Relaxed structures from a DFT study of Al(CH3)Br2 adsorbed on Al-terminated γ-TiAl(110)

They can include metastable forms and reference structures, such as a clean host or a free molecule. Learned potentials proposed many of the starting structures, and made any amorphous part.

A slab (Al49Br2CH3Ti36), relaxed in rev-vdW-DF2 with the first 48 atoms held:
91
Lattice="12.1905 0 0 -4.0635 11.2331 0 0 0 25" pbc="T T F"
Al 0 1.404 6
Al 4.064 1.404 6
Al 8.127 1.404 6
Al 0 4.212 6
Al 4.064 4.212 6
Al 8.127 4.212 6
Al 0 7.021 6
Al 4.064 7.021 6
Al 8.127 7.021 6
Al 0 9.829 6
Al 4.064 9.829 6
Al 8.127 9.829 6
Ti 2.032 0 7.404
Ti 6.095 0 7.404
Ti 10.159 0 7.404
Ti 2.032 2.808 7.404
Ti 6.095 2.808 7.404
Ti 10.159 2.808 7.404
Ti -2.032 5.617 7.404
Ti 2.032 5.617 7.404
Ti 6.095 5.617 7.404
Ti -2.032 8.425 7.404
Ti 2.032 8.425 7.404
Ti 6.095 8.425 7.404
Al 0 1.404 8.808
Al 4.064 1.404 8.808
Al 8.127 1.404 8.808
Al 0 4.212 8.808
Al 4.064 4.212 8.808
Al 8.127 4.212 8.808
Al 0 7.021 8.808
Al 4.064 7.021 8.808
Al 8.127 7.021 8.808
Al 0 9.829 8.808
Al 4.064 9.829 8.808
Al 8.127 9.829 8.808
Ti 2.032 0 10.212
Ti 6.095 0 10.212
Ti 10.159 0 10.212
Ti 2.032 2.808 10.212
Ti 6.095 2.808 10.212
Ti 10.159 2.808 10.212
Ti -2.032 5.617 10.212
Ti 2.032 5.617 10.212
Ti 6.095 5.617 10.212
Ti -2.032 8.425 10.212
Ti 2.032 8.425 10.212
Ti 6.095 8.425 10.212
Al -0.002 1.401 11.633
Al 4.064 1.403 11.634
Al 8.128 1.411 11.629
Al -0.004 4.215 11.63
Al 4.061 4.212 11.636
Al 8.132 4.218 11.63
Al 4.062 7.007 11.63
Al -0.005 9.822 11.637
Al 4.064 9.831 11.622
Al 8.132 9.822 11.637
Al -0.01 7.032 11.653
Al 8.14 7.032 11.653
Ti 6.115 0.004 13.037
Ti 10.138 0.002 13.037
Ti 2.029 2.798 13.043
Ti 6.096 2.813 13.04
Ti 10.16 2.82 13.035
Ti 2.068 8.417 13.032
Ti 6.058 8.416 13.031
Ti -2.031 11.227 13.038
Ti -2.027 5.635 13.071
Ti 2.009 5.617 13.057
Ti 6.113 5.619 13.058
Ti -2.03 8.426 13.172
Al 0.055 9.849 14.332
Al 8.072 9.849 14.332
Al -0.012 1.394 14.355
Al 4.074 1.402 14.357
Al 8.129 1.411 14.357
Al -0.002 4.194 14.356
Al 4.06 4.213 14.363
Al 8.13 4.199 14.352
Al 4.061 7.007 14.385
Al 4.063 9.827 14.37
Al 0.076 7.019 14.532
Al 8.052 7.021 14.529
Al -2.034 8.459 15.968
Br -0.125 7.015 17.019
Br 8.257 6.997 17.015
H -1.176 10.548 17.241
C -2.05 9.883 17.341
H -2.951 10.513 17.254
H -2.035 9.442 18.349

A slab (Al49Br2CH3Ti36), relaxed in rev-vdW-DF2 with the first 48 atoms held:
91
Lattice="12.1905 0 0 -4.0635 11.2331 0 0 0 25" pbc="T T F"
Al 0 1.404 6
Al 4.064 1.404 6
Al 8.127 1.404 6
Al 0 4.212 6
Al 4.064 4.212 6
Al 8.127 4.212 6
Al 0 7.021 6
Al 4.064 7.021 6
Al 8.127 7.021 6
Al 0 9.829 6
Al 4.064 9.829 6
Al 8.127 9.829 6
Ti 2.032 0 7.404
Ti 6.095 0 7.404
Ti 10.159 0 7.404
Ti 2.032 2.808 7.404
Ti 6.095 2.808 7.404
Ti 10.159 2.808 7.404
Ti -2.032 5.617 7.404
Ti 2.032 5.617 7.404
Ti 6.095 5.617 7.404
Ti -2.032 8.425 7.404
Ti 2.032 8.425 7.404
Ti 6.095 8.425 7.404
Al 0 1.404 8.808
Al 4.064 1.404 8.808
Al 8.127 1.404 8.808
Al 0 4.212 8.808
Al 4.064 4.212 8.808
Al 8.127 4.212 8.808
Al 0 7.021 8.808
Al 4.064 7.021 8.808
Al 8.127 7.021 8.808
Al 0 9.829 8.808
Al 4.064 9.829 8.808
Al 8.127 9.829 8.808
Ti 2.032 0 10.212
Ti 6.095 0 10.212
Ti 10.159 0 10.212
Ti 2.032 2.808 10.212
Ti 6.095 2.808 10.212
Ti 10.159 2.808 10.212
Ti -2.032 5.617 10.212
Ti 2.032 5.617 10.212
Ti 6.095 5.617 10.212
Ti -2.032 8.425 10.212
Ti 2.032 8.425 10.212
Ti 6.095 8.425 10.212
Al -0.005 1.397 11.637
Al 4.063 1.406 11.622
Al 8.132 1.397 11.637
Al 0.001 4.211 11.634
Al 4.065 4.219 11.629
Al 8.125 4.209 11.634
Al -0.002 7.021 11.637
Al 4.068 7.026 11.63
Al 8.123 7.022 11.63
Al -0.001 9.816 11.631
Al 4.076 9.84 11.653
Al 8.116 9.84 11.652
Ti 2.051 2.811 13.037
Ti 6.075 2.81 13.037
Ti 10.16 2.803 13.038
Ti 2.033 5.621 13.04
Ti 6.096 5.627 13.035
Ti 10.157 5.607 13.043
Ti -1.996 11.225 13.033
Ti 1.995 11.224 13.032
Ti -2.056 8.425 13.058
Ti 2.051 8.427 13.059
Ti 6.1 8.443 13.071
Ti 10.16 0.001 13.172
Al 0.054 1.425 14.333
Al 8.073 1.424 14.332
Al 4.063 1.402 14.37
Al 0.011 4.21 14.357
Al 4.065 4.219 14.357
Al 8.115 4.202 14.354
Al -0.003 7.022 14.363
Al 4.067 7.008 14.352
Al 8.125 7.001 14.356
Al -0.002 9.815 14.385
Al 3.99 9.829 14.529
Al 8.202 9.827 14.532
Al 10.159 0.033 15.972
Br 4.194 9.817 17.018
Br 7.998 9.816 17.02
H 9.276 2.114 17.241
C 10.16 1.461 17.34
H 11.052 2.103 17.252
H 10.151 1.022 18.35

A slab (Al49Br2CH3Ti36), relaxed in rev-vdW-DF2 with the first 48 atoms held:
91
Lattice="12.1905 0 0 -4.0635 11.2331 0 0 0 25" pbc="T T F"
Al 0 1.404 6
Al 4.064 1.404 6
Al 8.127 1.404 6
Al 0 4.212 6
Al 4.064 4.212 6
Al 8.127 4.212 6
Al 0 7.021 6
Al 4.064 7.021 6
Al 8.127 7.021 6
Al 0 9.829 6
Al 4.064 9.829 6
Al 8.127 9.829 6
Ti 2.032 0 7.404
Ti 6.095 0 7.404
Ti 10.159 0 7.404
Ti 2.032 2.808 7.404
Ti 6.095 2.808 7.404
Ti 10.159 2.808 7.404
Ti -2.032 5.617 7.404
Ti 2.032 5.617 7.404
Ti 6.095 5.617 7.404
Ti -2.032 8.425 7.404
Ti 2.032 8.425 7.404
Ti 6.095 8.425 7.404
Al 0 1.404 8.808
Al 4.064 1.404 8.808
Al 8.127 1.404 8.808
Al 0 4.212 8.808
Al 4.064 4.212 8.808
Al 8.127 4.212 8.808
Al 0 7.021 8.808
Al 4.064 7.021 8.808
Al 8.127 7.021 8.808
Al 0 9.829 8.808
Al 4.064 9.829 8.808
Al 8.127 9.829 8.808
Ti 2.032 0 10.212
Ti 6.095 0 10.212
Ti 10.159 0 10.212
Ti 2.032 2.808 10.212
Ti 6.095 2.808 10.212
Ti 10.159 2.808 10.212
Ti -2.032 5.617 10.212
Ti 2.032 5.617 10.212
Ti 6.095 5.617 10.212
Ti -2.032 8.425 10.212
Ti 2.032 8.425 10.212
Ti 6.095 8.425 10.212
Al 0.001 1.403 11.639
Al 4.069 1.403 11.646
Al 8.122 1.401 11.643
Al -0.003 4.207 11.633
Al 4.067 4.211 11.628
Al 8.126 4.211 11.636
Al -0.003 7.018 11.622
Al 4.065 7.022 11.633
Al 8.13 7.026 11.639
Al 0.007 9.842 11.644
Al 4.056 9.833 11.633
Al 8.132 9.825 11.641
Ti -2.03 5.618 13.037
Ti 2.022 5.62 13.026
Ti 6.101 5.614 13.044
Ti 2.028 8.428 13.017
Ti 2.032 0 13.067
Ti 6.085 0.022 13.126
Ti 2.033 2.805 13.058
Ti 6.115 2.798 13.067
Ti 10.145 2.801 13.058
Ti -1.997 8.434 13.068
Ti 6.085 8.429 13.055
Ti 6.101 11.23 13.051
Al 4.052 4.241 14.327
Al 0.002 7 14.341
Al -0.006 1.404 14.383
Al -0.002 4.207 14.358
Al 8.137 4.222 14.366
Al 4.051 7.027 14.358
Al 8.135 7.028 14.358
Al 4.057 9.823 14.351
Al 8.133 9.826 14.376
Al 8.197 1.4 14.491
Al 3.968 1.456 14.469
Al -0.015 9.809 14.481
Al 5.87 0.365 15.841
H 3.428 1.759 16.698
C 4.53 1.677 16.776
H 4.946 2.694 16.836
Br 0.82 9.608 17.001
Br 7.846 1.031 17.135
H 4.667 1.189 17.758

A slab (Al49Br2CH3Ti36), relaxed in rev-vdW-DF2 with the first 48 atoms held:
91
Lattice="12.1905 0 0 -4.0635 11.2331 0 0 0 25" pbc="T T F"
Al 0 1.404 6
Al 4.064 1.404 6
Al 8.127 1.404 6
Al 0 4.212 6
Al 4.064 4.212 6
Al 8.127 4.212 6
Al 0 7.021 6
Al 4.064 7.021 6
Al 8.127 7.021 6
Al 0 9.829 6
Al 4.064 9.829 6
Al 8.127 9.829 6
Ti 2.032 0 7.404
Ti 6.095 0 7.404
Ti 10.159 0 7.404
Ti 2.032 2.808 7.404
Ti 6.095 2.808 7.404
Ti 10.159 2.808 7.404
Ti -2.032 5.617 7.404
Ti 2.032 5.617 7.404
Ti 6.095 5.617 7.404
Ti -2.032 8.425 7.404
Ti 2.032 8.425 7.404
Ti 6.095 8.425 7.404
Al 0 1.404 8.808
Al 4.064 1.404 8.808
Al 8.127 1.404 8.808
Al 0 4.212 8.808
Al 4.064 4.212 8.808
Al 8.127 4.212 8.808
Al 0 7.021 8.808
Al 4.064 7.021 8.808
Al 8.127 7.021 8.808
Al 0 9.829 8.808
Al 4.064 9.829 8.808
Al 8.127 9.829 8.808
Ti 2.032 0 10.212
Ti 6.095 0 10.212
Ti 10.159 0 10.212
Ti 2.032 2.808 10.212
Ti 6.095 2.808 10.212
Ti 10.159 2.808 10.212
Ti -2.032 5.617 10.212
Ti 2.032 5.617 10.212
Ti 6.095 5.617 10.212
Ti -2.032 8.425 10.212
Ti 2.032 8.425 10.212
Ti 6.095 8.425 10.212
Al 0.001 1.397 11.621
Al 4.066 1.42 11.639
Al 8.125 1.399 11.632
Al 0.003 4.218 11.637
Al 4.055 4.226 11.65
Al 8.134 4.206 11.628
Al 0.004 7.015 11.637
Al 4.052 7.007 11.65
Al 8.136 7.027 11.628
Al 0.005 9.84 11.621
Al 4.058 9.814 11.639
Al 8.129 9.831 11.633
Ti 2.04 0.021 13.037
Ti 10.169 2.792 13.035
Ti 10.154 5.617 13.025
Ti -2.013 8.441 13.033
Ti 2.036 11.228 13.043
Ti 6.082 11.218 13.039
Ti 2.017 2.83 13.059
Ti 6.111 2.822 13.056
Ti 6.166 5.617 13.061
Ti 2.013 8.406 13.06
Ti 6.107 8.41 13.057
Ti 1.939 5.617 13.172
Al -0.015 1.371 14.335
Al 4.095 4.225 14.348
Al 4.092 7.007 14.346
Al -0.008 9.865 14.339
Al 4.068 1.428 14.369
Al 8.136 1.398 14.363
Al 8.173 4.205 14.38
Al 8.176 7.031 14.38
Al 4.058 9.809 14.372
Al 8.143 9.829 14.355
Al -0.112 4.173 14.511
Al -0.111 7.06 14.512
Al 1.898 5.617 15.948
Br 0.258 3.812 16.964
Br 0.246 7.416 16.966
H 3.889 4.751 17.388
C 3.224 5.63 17.419
H 3.863 6.529 17.391
H 2.693 5.621 18.384

A slab (Al49Br2CH3Ti36), relaxed in rev-vdW-DF2 with the first 48 atoms held:
91
Lattice="12.1905 0 0 -4.0635 11.2331 0 0 0 25" pbc="T T F"
Al 0 1.404 6
Al 4.064 1.404 6
Al 8.127 1.404 6
Al 0 4.212 6
Al 4.064 4.212 6
Al 8.127 4.212 6
Al 0 7.021 6
Al 4.064 7.021 6
Al 8.127 7.021 6
Al 0 9.829 6
Al 4.064 9.829 6
Al 8.127 9.829 6
Ti 2.032 0 7.404
Ti 6.095 0 7.404
Ti 10.159 0 7.404
Ti 2.032 2.808 7.404
Ti 6.095 2.808 7.404
Ti 10.159 2.808 7.404
Ti -2.032 5.617 7.404
Ti 2.032 5.617 7.404
Ti 6.095 5.617 7.404
Ti -2.032 8.425 7.404
Ti 2.032 8.425 7.404
Ti 6.095 8.425 7.404
Al 0 1.404 8.808
Al 4.064 1.404 8.808
Al 8.127 1.404 8.808
Al 0 4.212 8.808
Al 4.064 4.212 8.808
Al 8.127 4.212 8.808
Al 0 7.021 8.808
Al 4.064 7.021 8.808
Al 8.127 7.021 8.808
Al 0 9.829 8.808
Al 4.064 9.829 8.808
Al 8.127 9.829 8.808
Ti 2.032 0 10.212
Ti 6.095 0 10.212
Ti 10.159 0 10.212
Ti 2.032 2.808 10.212
Ti 6.095 2.808 10.212
Ti 10.159 2.808 10.212
Ti -2.032 5.617 10.212
Ti 2.032 5.617 10.212
Ti 6.095 5.617 10.212
Ti -2.032 8.425 10.212
Ti 2.032 8.425 10.212
Ti 6.095 8.425 10.212
Al -0.012 1.388 11.646
Al 4.074 1.418 11.614
Al 8.122 1.4 11.631
Al -0.007 4.196 11.63
Al 4.07 4.223 11.629
Al 8.127 4.219 11.627
Al -0.003 7 11.631
Al 4.065 7.023 11.636
Al 8.129 7.035 11.639
Al 0.007 9.82 11.613
Al 4.063 9.824 11.632
Al 8.128 9.844 11.644
Ti 2.121 0 13.037
Ti 6.063 0.007 13.006
Ti 2.073 2.797 13.018
Ti 6.107 2.827 13.041
Ti 10.1 2.778 13.045
Ti 2.016 5.603 13.043
Ti 6.105 5.645 13.048
Ti 10.162 5.601 13.043
Ti -1.992 8.425 13.031
Ti 2.003 8.408 13.028
Ti 6.097 8.447 13.07
Ti 6.034 11.226 13.121
Al 3.953 9.797 14.346
Al 8.222 9.818 14.326
Al 0.061 1.325 14.413
Al 4.093 1.421 14.376
Al -0.004 4.231 14.425
Al 4.061 4.223 14.362
Al 8.13 4.236 14.359
Al -0.001 7.009 14.365
Al 4.038 7.02 14.359
Al 8.152 7.041 14.364
Al 0.024 9.825 14.366
Al 8.003 1.418 14.51
Al 6.028 11.078 15.771
Br 0.031 2.783 16.549
Br 8.26 1.299 16.995
H 7.619 9.646 17.279
C 6.772 10.331 17.442
H 5.984 9.774 17.975
H 7.111 11.145 18.101
